Relaxed point defects in Ca3SiO (Pnma)

Each is one defect in a periodic cell, named by the atoms that it adds and removes. Nearby atoms may have rearranged, and its site needn't be the most stable one. Unless it was free, the lattice is the bulk crystal's, which may come from another functional.

One interstitial C atom (CCa48O16Si16, charge +2, atomic moments summing to 0.7 μB), relaxed in HSE06:
81
Lattice="-13.2755 0 0 -6.6377 9.3962 6.6563 -6.6377 9.3962 -6.6563" pbc="T T T"
O -13.309 9.406 -6.646
Ca -8.391 9.189 -5.13
Ca -14.99 9.179 -5.009
C -18.273 11.739 -4.961
Ca -18.315 9.244 -4.93
Ca -11.69 9.215 -4.919
Si -19.591 11.738 -3.636
Ca -10.01 11.74 -3.614
O -9.968 4.681 -3.309
Si -13.287 7.032 -3.332
Si -6.672 7.036 -3.334
O -16.551 9.344 -3.283
O -9.924 9.407 -3.347
Ca -16.421 11.74 -3.31
Si -13.226 11.74 -3.299
O -16.552 14.136 -3.284
Ca -16.653 7.026 -3.14
Ca -9.961 7.055 -3.117
Ca -14.895 4.658 -1.761
Ca -8.171 9.509 -1.786
Ca -21.46 13.973 -1.772
Ca -8.248 4.619 -1.725
Ca -14.813 9.418 -1.73
Ca -14.827 14.061 -1.717
Ca -4.933 4.509 -1.599
Ca -11.616 4.587 -1.641
Ca -18.106 9.488 -1.55
Ca -11.501 9.571 -1.581
Ca -11.514 13.909 -1.593
Ca -18.119 13.99 -1.562
Ca -6.622 7.038 -0.219
Ca -13.211 7.054 -0.185
Ca -19.895 16.441 -0.218
Ca -13.212 16.425 -0.185
Ca -13.449 2.343 0
Si -3.329 2.345 -0.022
O -13.314 4.736 -0.048
O -6.672 4.675 0.012
Si -16.629 7.045 -0.005
Si -9.965 7.035 -0.01
O -19.895 9.401 -0.028
O -13.256 9.398 0.011
Si -16.575 11.741 -0.024
Si -9.833 11.741 -0.049
O -19.894 14.077 -0.027
O -13.255 14.079 0.011
Si -23.24 16.441 -0.011
Si -16.629 16.431 -0.007
Ca -13.363 11.738 0.161
Ca -6.613 2.342 0.272
Ca -19.86 11.739 0.297
Si -10.308 2.345 0.378
Ca -15.017 4.893 1.538
Ca -8.382 9.228 1.55
Ca -15.015 9.225 1.594
Ca -21.644 14.252 1.565
Ca -15.002 14.252 1.607
Ca -11.665 4.839 1.714
Ca -8.34 4.902 1.658
Ca -5.042 4.867 1.726
Ca -18.333 9.199 1.74
Ca -11.702 9.277 1.747
Ca -11.69 14.203 1.735
Ca -18.32 14.28 1.728
Ca -16.633 11.739 3.026
Ca -9.87 11.74 3.145
O -16.562 4.677 3.309
Si -13.308 7.042 3.321
Si -6.649 7.048 3.326
O -16.606 9.401 3.348
O -9.973 9.403 3.307
O -9.973 14.077 3.309
Si -19.881 11.74 3.356
Si -13.339 11.74 3.367
Ca -16.602 7.029 3.537
Ca -10.014 7.058 3.514
Ca -8.244 9.423 4.881
Ca -14.871 9.459 4.917
Ca -18.241 9.498 5.029
Ca -11.556 9.574 5.068
O -6.677 9.346 6.609

One interstitial C atom (CCa48O16Si16, charge +1, atomic moments summing to 0.4 μB), relaxed in HSE06:
81
Lattice="-13.2755 0 0 -6.6377 9.3962 6.6563 -6.6377 9.3962 -6.6563" pbc="T T T"
O -19.912 9.417 -6.617
Ca -15.007 9.183 -5.082
Ca -11.664 9.177 -4.963
Ca -8.353 9.327 -5.028
Ca -18.319 9.33 -4.907
Ca -16.489 11.773 -3.605
Ca -10.087 11.775 -3.597
Si -13.307 7.036 -3.377
Si -6.664 7.035 -3.444
Si -19.882 11.767 -3.37
O -16.585 9.405 -3.349
O -9.967 9.406 -3.348
Si -13.259 11.791 -3.3
Ca -16.696 7.035 -3.127
Ca -9.84 7.035 -3.126
Ca -8.238 4.405 -1.751
Ca -14.873 4.552 -1.756
Ca -14.877 9.517 -1.752
Ca -8.243 9.664 -1.747
Ca -21.502 13.846 -1.744
Ca -4.9 4.42 -1.615
Ca -11.544 4.56 -1.621
Ca -11.55 9.51 -1.627
Ca -18.182 9.65 -1.621
Ca -18.208 13.857 -1.624
Ca -14.91 13.902 -1.649
Ca -11.532 13.925 -1.543
Ca -6.642 7.034 -0.438
Ca -19.913 16.431 -0.287
Ca -13.285 7.035 -0.215
O -6.634 4.633 -0.087
Si -10.024 7.038 -0.052
O -19.91 9.437 -0.088
Si -9.934 2.339 -0.021
Si -3.288 2.33 -0.016
O -13.278 4.698 -0.022
Si -16.597 7.037 -0.046
O -13.278 9.372 -0.022
Si -16.563 11.737 -0.016
Si -9.934 11.73 -0.021
O -13.275 14.049 0.04
O -19.914 14.08 -0.014
Si -23.282 16.434 -0.021
Si -16.585 16.432 -0.02
Ca -13.274 16.431 0.035
Ca -13.27 2.367 0.178
Ca -13.269 11.703 0.179
Ca -6.637 2.343 0.301
Ca -19.913 11.727 0.301
Ca -8.322 4.981 1.544
Ca -8.318 9.089 1.548
Ca -15.02 4.817 1.573
Ca -15.015 9.252 1.579
Ca -14.997 14.138 1.623
Ca -21.65 14.282 1.57
Ca -11.667 4.828 1.702
Ca -5.097 5.003 1.679
Ca -18.367 9.067 1.674
Ca -11.663 9.242 1.699
Ca -18.307 14.288 1.7
Ca -11.686 14.137 1.754
C -6.728 7.035 2.032
Ca -16.724 11.691 3.059
Ca -9.851 11.693 3.052
O -9.918 4.728 3.317
O -3.356 4.728 3.317
Si -13.289 7.034 3.303
O -16.631 9.341 3.317
O -9.918 9.342 3.316
Si -13.245 11.7 3.287
O -16.604 14.06 3.309
O -9.948 14.061 3.309
Si -19.897 11.678 3.356
Ca -16.415 7.035 3.587
Ca -10.099 7.035 3.583
Si -6.641 7.034 3.78
Ca -14.868 9.62 4.916
Ca -11.575 9.609 5.027
Ca -8.274 9.562 5.01
Ca -18.175 9.542 5.109
O -13.276 9.385 6.642

One interstitial C atom (CCa48O16Si16, atomic moments summing to 0.8 μB), relaxed in HSE06:
81
Lattice="-13.2755 0 0 -6.6377 9.3962 6.6563 -6.6377 9.3962 -6.6563" pbc="T T T"
Ca -8.532 9.297 -5.199
Ca -15.264 9.393 -5.226
Ca -18.5 9.073 -4.768
Ca -11.872 9.279 -4.817
Ca -16.848 11.682 -3.601
Ca -10.006 11.728 -3.499
Si -13.286 11.773 -3.399
Si -13.288 7.012 -3.332
Si -6.715 6.967 -3.265
O -16.611 9.336 -3.258
O -9.997 9.395 -3.342
Si -19.963 11.765 -3.266
O -9.968 14.083 -3.327
Ca -9.952 7.065 -3.218
Ca -16.418 7.029 -3.128
Ca -14.783 9.628 -1.859
Ca -11.689 4.684 -1.772
Ca -8.151 9.494 -1.829
Ca -8.289 4.663 -1.69
Ca -5 4.695 -1.709
Ca -15.02 13.808 -1.656
Ca -11.69 13.987 -1.718
Ca -18.34 14.054 -1.747
Ca -14.963 4.409 -1.593
Ca -21.661 13.934 -1.594
Ca -18.071 9.412 -1.453
Ca -11.466 9.466 -1.496
Ca -13.42 16.42 -0.266
Si -9.753 2.648 -0.2
Ca -13.411 7.049 -0.229
Ca -6.682 7.061 -0.101
Ca -20.04 16.444 -0.114
Si -3.327 2.338 -0.003
O -13.24 4.673 0.008
O -6.609 4.72 -0.008
Si -16.602 7.004 0.023
Si -9.966 7.067 -0.021
O -13.296 9.39 -0.009
O -6.643 9.394 0.021
Si -16.599 11.739 0.003
Si -9.973 11.743 0.012
O -19.935 14.085 -0.004
O -13.304 14.073 -0.024
Si -23.252 16.372 -0.004
Si -16.646 16.402 -0.016
O -13.368 18.724 -0.002
Ca -6.501 2.371 0.071
Ca -19.851 11.731 0.112
Ca -13.213 11.733 0.227
Ca -13.086 2.279 0.303
C -10.665 1.402 0.679
Ca -15.13 9.292 1.472
Ca -8.479 9.35 1.496
Ca -4.913 4.838 1.614
Ca -11.562 5.009 1.593
Ca -18.218 14.229 1.581
Ca -11.591 14.298 1.62
Ca -14.867 4.757 1.732
Ca -8.211 4.773 1.712
Ca -21.535 14.102 1.726
Ca -14.914 14.199 1.667
Ca -11.781 9.18 1.811
Ca -18.443 9.286 1.898
Ca -16.618 11.765 3.124
Ca -10.123 11.731 3.161
O -9.981 4.676 3.278
Si -13.305 7.031 3.34
Si -6.659 7.018 3.307
O -9.964 9.389 3.33
Si -19.848 11.772 3.322
Si -13.263 11.773 3.319
O -16.604 14.117 3.286
O -9.95 14.074 3.338
O -16.587 9.412 3.362
Ca -16.573 7.045 3.506
Ca -9.818 7.046 3.517
Ca -14.708 9.511 4.745
Ca -8.122 9.629 4.824
Ca -11.442 9.396 5.166
Ca -18.048 9.476 5.298
O -13.329 9.412 6.633

One interstitial C atom (CCa48O16Si16, charge -1, atomic moments summing to 0.4 μB), relaxed in HSE06:
81
Lattice="-13.2755 0 0 -6.6377 9.3962 6.6563 -6.6377 9.3962 -6.6563" pbc="T T T"
Ca -15.274 9.384 -5.215
Ca -8.518 9.385 -5.192
Ca -18.482 9.055 -4.782
Ca -11.867 9.256 -4.83
Ca -16.806 11.666 -3.721
Ca -10.071 11.731 -3.463
Si -13.267 11.772 -3.357
O -3.313 4.679 -3.316
Si -13.29 7.019 -3.32
Si -6.714 6.95 -3.268
O -9.995 9.398 -3.341
Si -19.954 11.747 -3.29
O -9.96 14.083 -3.327
Ca -9.888 7.065 -3.248
O -16.599 9.321 -3.222
Ca -16.421 7.03 -3.082
Ca -11.688 4.726 -1.78
Ca -8.158 9.521 -1.818
Ca -14.792 9.639 -1.84
Ca -18.345 14.006 -1.772
Ca -5.022 4.663 -1.72
Ca -15.032 13.784 -1.654
Ca -11.699 14.061 -1.728
Ca -14.965 4.382 -1.581
Ca -8.333 4.609 -1.644
Ca -21.668 13.914 -1.585
Ca -11.476 9.409 -1.509
Ca -18.073 9.462 -1.465
Si -9.777 2.64 -0.188
Ca -13.464 7.046 -0.194
Ca -13.492 16.422 -0.237
Ca -20.043 16.45 -0.156
Ca -6.68 7.06 -0.137
Si -3.358 2.349 0.006
O -13.243 4.688 0.002
O -6.589 4.737 -0.001
Si -16.601 7.03 0.044
Si -9.953 7.076 -0.031
O -13.292 9.393 -0.003
O -6.642 9.398 0.02
Si -16.607 11.749 0.027
Si -9.966 11.729 -0.001
O -19.935 14.086 -0.011
O -13.306 14.076 -0.023
Si -23.237 16.345 -0.017
Si -16.656 16.429 -0.012
O -13.403 18.709 -0.014
Ca -6.536 2.385 0.133
Ca -12.938 2.255 0.239
Ca -19.855 11.735 0.153
Ca -13.149 11.739 0.188
C -10.646 1.276 0.657
Ca -8.468 9.333 1.506
Ca -15.113 9.368 1.498
Ca -4.891 4.867 1.6
Ca -11.534 5.014 1.562
Ca -18.206 14.264 1.559
Ca -11.582 14.32 1.612
Ca -14.84 4.668 1.736
Ca -8.203 4.777 1.714
Ca -21.525 14.135 1.735
Ca -14.9 14.132 1.691
Ca -11.773 9.172 1.803
Ca -18.433 9.26 1.893
Ca -10.11 11.737 3.128
Ca -16.703 11.781 3.175
O -9.978 4.685 3.282
Si -13.299 7.029 3.333
Si -6.666 7.02 3.317
O -9.971 9.393 3.326
Si -19.885 11.769 3.31
Si -13.26 11.764 3.303
O -16.612 14.134 3.264
O -16.589 9.418 3.361
Ca -9.83 7.045 3.539
Ca -16.503 7.05 3.479
Ca -14.757 9.585 4.793
Ca -8.144 9.637 4.833
Ca -11.47 9.437 5.151
Ca -18.057 9.43 5.307
O -13.33 9.418 6.633

One interstitial C atom (CCa48O16Si16, charge -2), relaxed in HSE06:
81
Lattice="-13.2755 0 0 -6.6377 9.3962 6.6563 -6.6377 9.3962 -6.6563" pbc="T T T"
Ca -18.068 9.135 -5.064
Ca -11.559 9.564 -5.053
Ca -14.884 8.983 -4.956
Ca -8.18 9.231 -4.982
Ca -16.485 11.646 -3.982
O -9.923 9.411 -3.35
Ca -9.705 11.739 -3.404
O -3.328 4.673 -3.303
Si -13.244 6.968 -3.325
Ca -10.147 7.082 -3.339
Si -6.599 7.055 -3.305
Si -19.887 11.742 -3.32
Si -13.256 11.707 -3.335
O -9.961 14.08 -3.334
O -16.577 9.309 -3.239
Ca -16.67 7.012 -2.932
Ca -14.865 13.855 -1.785
Ca -14.903 4.51 -1.701
Ca -11.606 4.632 -1.673
Ca -8.255 4.881 -1.734
Ca -11.624 9.567 -1.687
Ca -18.254 9.68 -1.697
Ca -18.171 13.736 -1.695
Ca -21.503 14.208 -1.711
Ca -4.988 4.334 -1.597
Ca -8.303 9.28 -1.643
Ca -14.976 9.627 -1.628
Ca -11.527 13.853 -1.592
Ca -13.319 7.076 -0.251
Ca -13.204 16.447 -0.327
Si -10.116 2.778 -0.183
Si -10.002 7.113 -0.075
Ca -6.321 7.054 -0.098
Si -23.272 16.253 -0.066
Ca -19.542 16.405 -0.133
O -13.19 0.026 -0.002
Si -3.214 2.348 0.037
O -6.649 4.711 -0.004
O -13.337 4.765 0
O -19.892 9.401 0.006
O -13.279 9.409 0.014
Si -9.962 11.683 -0.032
O -19.873 14.07 -0.025
O -13.259 14.081 -0.022
Si -16.502 16.486 0.019
O -19.804 18.705 -0.003
Ca -7.244 2.234 0.127
Si -16.569 7.086 0.093
Ca -20.154 11.739 0.11
Si -16.546 11.751 0.087
Ca -13.257 2.416 0.258
Ca -13.278 11.742 0.274
C -9.549 1.062 0.386
Ca -15.011 4.918 1.614
Ca -8.381 5.047 1.558
Ca -11.579 9.215 1.639
Ca -21.589 14.335 1.633
Ca -14.966 14.317 1.564
Ca -5.08 4.508 1.713
Ca -11.663 4.922 1.678
Ca -8.279 9.149 1.661
Ca -18.248 9.532 1.724
Ca -18.267 13.971 1.676
Ca -11.648 14.272 1.72
Ca -14.903 9.231 1.759
Ca -9.873 11.736 3.022
O -16.569 14.162 3.249
O -9.939 4.707 3.299
Si -13.239 7.049 3.35
Si -6.673 7.025 3.266
O -9.931 9.399 3.327
Si -13.262 11.738 3.343
Si -19.937 11.752 3.274
Ca -16.339 11.811 3.296
Ca -16.868 7.046 3.419
O -16.578 9.425 3.394
Ca -9.995 7.052 3.655
Ca -8.218 9.585 4.976
Ca -11.626 9.675 4.971
Ca -14.983 9.179 5.159
Ca -18.064 9.77 5.167

One interstitial C atom (CCa48O16Si16, charge +4), relaxed in HSE06:
81
Lattice="-13.2755 0 0 -6.6377 9.3962 6.6563 -6.6377 9.3962 -6.6563" pbc="T T T"
Ca -14.99 9.317 -5.056
Ca -8.348 9.279 -5.045
Ca -18.32 9.218 -4.937
Ca -11.655 9.225 -4.948
Ca -16.694 11.702 -3.473
Ca -9.946 11.735 -3.548
O -16.587 4.718 -3.338
O -9.948 4.714 -3.299
Si -13.224 7.047 -3.269
Si -6.694 7.046 -3.318
O -16.586 9.374 -3.338
O -9.948 9.378 -3.299
Si -19.901 11.75 -3.344
Si -13.25 11.771 -3.333
O -16.625 14.033 -3.302
Ca -9.884 7.046 -3.194
Ca -16.54 7.046 -3.12
Ca -14.881 4.528 -1.714
Ca -11.601 4.473 -1.654
Ca -8.183 4.479 -1.744
Ca -14.883 9.565 -1.711
Ca -11.604 9.623 -1.656
Ca -8.184 9.614 -1.743
Ca -21.508 13.924 -1.737
Ca -14.956 13.862 -1.679
Ca -4.912 4.587 -1.626
Ca -18.19 9.506 -1.628
Ca -11.521 13.872 -1.58
Ca -18.204 13.977 -1.598
Ca -6.551 7.045 -0.243
Ca -19.947 16.442 -0.217
Ca -13.387 7.046 -0.145
Si -23.312 16.442 -0.06
Ca -13.343 16.441 -0.145
Si -9.946 2.365 -0.007
Si -3.3 2.358 0.002
O -6.6 4.64 -0.031
O -13.244 4.707 0
Si -16.621 7.048 0.032
O -13.245 9.385 0
O -19.876 9.451 -0.031
Si -16.576 11.734 0.004
Si -9.946 11.724 -0.007
O -19.917 14.112 -0.001
O -13.282 14.113 -0.038
Si -16.574 16.443 -0.013
O -19.916 18.772 -0.001
Ca -6.54 2.31 0.134
Ca -19.816 11.781 0.135
Ca -13.279 2.335 0.213
Ca -13.28 11.756 0.215
Si -9.606 7.047 0.367
Ca -8.328 4.519 1.627
Ca -14.982 4.795 1.603
Ca -4.981 4.753 1.646
C -8.333 7.046 1.635
Ca -18.256 9.34 1.644
Ca -14.981 9.297 1.606
Ca -8.328 9.573 1.628
Ca -21.631 14.17 1.598
Ca -14.988 14.209 1.61
Ca -18.295 14.264 1.711
Ca -11.685 14.271 1.722
Ca -11.699 4.746 1.771
Ca -11.698 9.347 1.768
Si -7.058 7.046 2.907
Ca -16.584 11.753 3.111
Ca -10.057 11.785 3.184
O -3.339 4.71 3.319
Si -13.269 7.046 3.289
O -16.616 9.381 3.32
Si -19.888 11.722 3.324
Si -13.264 11.74 3.313
O -9.988 9.455 3.354
Ca -16.458 7.045 3.471
Ca -10.061 7.046 3.56
Ca -14.872 9.563 4.922
Ca -8.319 9.624 4.978
Ca -11.568 9.512 5.055
Ca -18.162 9.614 5.074
O -6.644 9.373 6.618

One interstitial C atom (CCa48O16Si16, charge +3, atomic moments summing to 0.3 μB), relaxed in HSE06:
81
Lattice="-13.2755 0 0 -6.6377 9.3962 6.6563 -6.6377 9.3962 -6.6563" pbc="T T T"
Ca -18.312 9.186 -4.956
Ca -8.34 9.253 -5.038
Ca -14.982 9.356 -5.048
Ca -11.647 9.191 -4.946
Ca -9.955 11.732 -3.567
Ca -16.731 11.705 -3.461
O -9.948 4.713 -3.297
Si -13.233 7.048 -3.263
Si -6.669 7.046 -3.34
O -16.587 9.376 -3.343
O -9.948 9.379 -3.297
Si -19.906 11.752 -3.338
Si -13.248 11.766 -3.334
O -16.626 14.03 -3.301
Ca -16.511 7.046 -3.141
Ca -9.863 7.047 -3.126
Ca -14.889 4.527 -1.705
Ca -8.192 4.476 -1.735
Ca -14.891 9.565 -1.702
Ca -11.603 9.62 -1.65
Ca -8.193 9.617 -1.734
Ca -21.516 13.921 -1.73
Ca -14.959 13.861 -1.678
Ca -11.601 4.476 -1.648
Ca -4.924 4.637 -1.637
Ca -18.2 9.456 -1.638
Ca -11.535 13.871 -1.599
Ca -18.208 14.026 -1.602
Ca -6.63 7.045 -0.208
Ca -19.985 16.442 -0.202
Ca -13.365 16.441 -0.215
Ca -13.376 7.046 -0.144
Si -23.295 16.441 -0.063
Si -9.952 2.361 -0.007
Si -3.3 2.36 -0.007
O -6.601 4.638 -0.031
O -13.246 4.703 0.004
Si -16.595 7.047 0.007
O -13.247 9.389 0.004
O -19.877 9.454 -0.032
Si -16.575 11.731 -0.006
Si -9.952 11.727 -0.006
O -19.916 14.109 0.004
O -13.282 14.111 -0.042
Si -16.594 16.443 0.011
O -19.916 18.775 0.003
Ca -6.499 2.313 0.126
Ca -19.775 11.778 0.127
Ca -13.272 2.334 0.229
Ca -13.273 11.757 0.232
Si -9.621 7.046 0.352
Ca -8.325 4.516 1.631
Ca -14.976 4.8 1.61
Ca -4.98 4.796 1.64
C -8.324 7.046 1.643
Ca -18.255 9.297 1.639
Ca -14.976 9.292 1.612
Ca -8.326 9.575 1.631
Ca -21.622 14.132 1.607
Ca -14.979 14.235 1.618
Ca -18.286 14.298 1.713
Ca -11.676 14.303 1.702
Ca -11.69 4.786 1.764
Ca -11.689 9.306 1.763
Si -7.027 7.046 2.937
Ca -16.594 11.755 3.092
Ca -10.094 11.783 3.196
O -3.339 4.706 3.315
Si -13.289 7.046 3.314
O -16.616 9.385 3.315
Si -19.887 11.727 3.322
Si -13.268 11.737 3.319
O -23.225 14.111 3.314
O -9.989 9.458 3.354
Ca -16.47 7.045 3.473
Ca -9.985 7.046 3.523
Ca -14.88 9.566 4.928
Ca -8.321 9.625 4.978
Ca -11.572 9.464 5.052
Ca -18.174 9.614 5.056
O -6.644 9.375 6.614
